Relaxed structures from a DFT study of these cases:
- solid Sc(C5Me5)2(allyl); molecular crystal, 4 formula units per primitive cell, hypothetical packing copied from the Lu analogue
- gaseous Sc(C5Me5)2(allyl); 4 formula units per primitive cell, hypothetical packing copied from the Lu analogue

They can include metastable forms, forms that only their symmetry keeps from distorting, and reference structures, such as a clean host or a free molecule. Many lattices were held, and may come from another functional.

The crystal (ScC23H35), relaxed in rev-vdW-DF2 with the lattice free:
{"group": "I-4", "cell": {"a": 22.07, "c": 8.382}, "sites": [["C", "8g", 0.0016, 0.1035, 0.8587], ["C", "8g", 0.0197, 0.6611, 0.5832], ["C", "8g", 0.0241, 0.4025, 0.9058], ["C", "8g", 0.026, 0.8607, 0.2259], ["C", "8g", 0.0309, 0.2741, 0.1243], ["C", "8g", 0.0339, 0.6314, 0.8827], ["C", "8g", 0.0496, 0.8586, 0.9199], ["C", "8g", 0.0522, 0.2456, 0.8412], ["C", "8g", 0.0522, 0.235, 0.0057], ["C", "8g", 0.0541, 0.6581, 0.7373], ["C", "8g", 0.062, 0.8428, 0.0816], ["C", "8g", 0.0826, 0.634, 0.9941], ["C", "8g", 0.0833, 0.6082, 0.1595], ["C", "8g", 0.0998, 0.8395, 0.825], ["C", "8g", 0.1067, 0.8516, 0.6495], ["C", "8g", 0.1163, 0.6745, 0.7562], ["C", "8g", 0.1199, 0.8139, 0.0864], ["C", "8g", 0.134, 0.6593, 0.9156], ["C", "8g", 0.1442, 0.8135, 0.9284], ["C", "8g", 0.1504, 0.7934, 0.2369], ["C", "8g", 0.1564, 0.3031, 0.5165], ["C", "8g", 0.1568, 0.6917, 0.6199], ["C", "8g", 0.2002, 0.2083, 0.118], ["H", "8g", 0.011, 0.9451, 0.8586], ["H", "8g", 0.0133, 0.1154, 0.7347], ["H", "8g", 0.0167, 0.7076, 0.5345], ["H", "8g", 0.0199, 0.124, 0.1943], ["H", "8g", 0.0216, 0.8233, 0.3124], ["H", "8g", 0.0228, 0.446, 0.8407], ["H", "8g", 0.0269, 0.356, 0.5973], ["H", "8g", 0.0299, 0.2584, 0.248], ["H", "8g", 0.0319, 0.4137, 0.0322], ["H", "8g", 0.0331, 0.3231, 0.1087], ["H", "8g", 0.038, 0.6079, 0.2142], ["H", "8g", 0.0419, 0.6333, 0.4906], ["H", "8g", 0.0431, 0.1074, 0.9307], ["H", "8g", 0.0483, 0.8985, 0.2896], ["H", "8g", 0.0568, 0.2914, 0.7939], ["H", "8g", 0.0606, 0.1881, 0.0426], ["H", "8g", 0.0608, 0.4001, 0.3406], ["H", "8g", 0.0644, 0.3783, 0.8611], ["H", "8g", 0.0663, 0.2091, 0.7611], ["H", "8g", 0.0753, 0.8248, 0.5751], ["H", "8g", 0.0977, 0.8997, 0.6213], ["H", "8g", 0.1088, 0.2906, 0.4918], ["H", "8g", 0.1137, 0.6339, 0.2392], ["H", "8g", 0.1207, 0.7643, 0.3101], ["H", "8g", 0.1494, 0.738, 0.5746], ["H", "8g", 0.1496, 0.6608, 0.5178], ["H", "8g", 0.1531, 0.8416, 0.6086], ["H", "8g", 0.1578, 0.2346, 0.1268], ["H", "8g", 0.1631, 0.8325, 0.3124], ["H", "8g", 0.1746, 0.2691, 0.5992], ["H", "8g", 0.1807, 0.2986, 0.4021], ["H", "8g", 0.1874, 0.2952, 0.847], ["H", "8g", 0.1921, 0.7678, 0.2125], ["H", "8g", 0.2114, 0.777, 0.7658], ["H", "8g", 0.2288, 0.2312, 0.0297], ["Sc", "8g", 0.0545, 0.7434, 0.9337]]}

A free molecule (23 C, 35 H and 1 Sc atoms), relaxed in rev-vdW-DF2:
59
pbc="F F F"
H 2.293 -2.423 1.626
H 1.678 -1.224 2.784
H 3.385 -1.214 2.32
H 2.275 -2.888 -0.525
H 3.313 -2.069 -1.704
H 1.595 -2.296 -2.056
H 2.114 2.794 2.133
H 3.357 1.612 2.58
H 1.667 1.329 3.032
H 1.692 1.578 -3.17
H 1.49 -0.179 -3.301
H 3.115 0.517 -3.188
H 3.36 3.307 -0.351
H 1.639 3.697 -0.196
H 2.302 3.204 -1.766
H -0.444 -2.08 3.015
H -1.037 -0.44 3.355
H -2.168 -1.802 3.325
H 0.444 -3.277 1.279
H -1.042 -4.065 0.73
H 0.202 -3.622 -0.447
H -2.899 0.98 2.539
H -4.245 -0.023 1.971
H -3.797 1.436 1.075
H -0.553 -2.784 -2.333
H -1.167 -1.279 -3.05
H -2.289 -2.584 -2.635
H -3.832 1.136 -1.241
H -4.328 -0.503 -1.69
H -3.006 0.288 -2.567
H -1.369 2.655 1.857
H 0.246 2.948 1.02
H -1.488 2.117 -2.4
H 0.168 2.609 -1.752
H -2.51 2.371 -0.241
C 2.362 -1.371 1.933
C 2.306 -2.063 -1.247
C 2.314 1.718 2.229
C 2.08 0.613 -2.812
C 2.351 3.01 -0.685
C -1.272 -1.382 2.831
C -0.299 -3.289 0.47
C -3.384 0.583 1.634
C -1.378 -2.058 -2.297
C -3.45 0.157 -1.568
C -0.77 2.566 0.948
C -0.839 2.26 -1.533
C -1.424 2.491 -0.286
C 2.089 -0.43 0.796
C 2.048 -0.735 -0.6
C 2.113 0.989 0.933
C 2.03 0.498 -1.317
C 2.107 1.564 -0.371
C -1.51 -1.176 1.363
C -0.999 -1.976 0.297
C -2.45 -0.252 0.815
C -1.559 -1.485 -0.921
C -2.479 -0.441 -0.597
Sc -0.149 0.382 -0.043
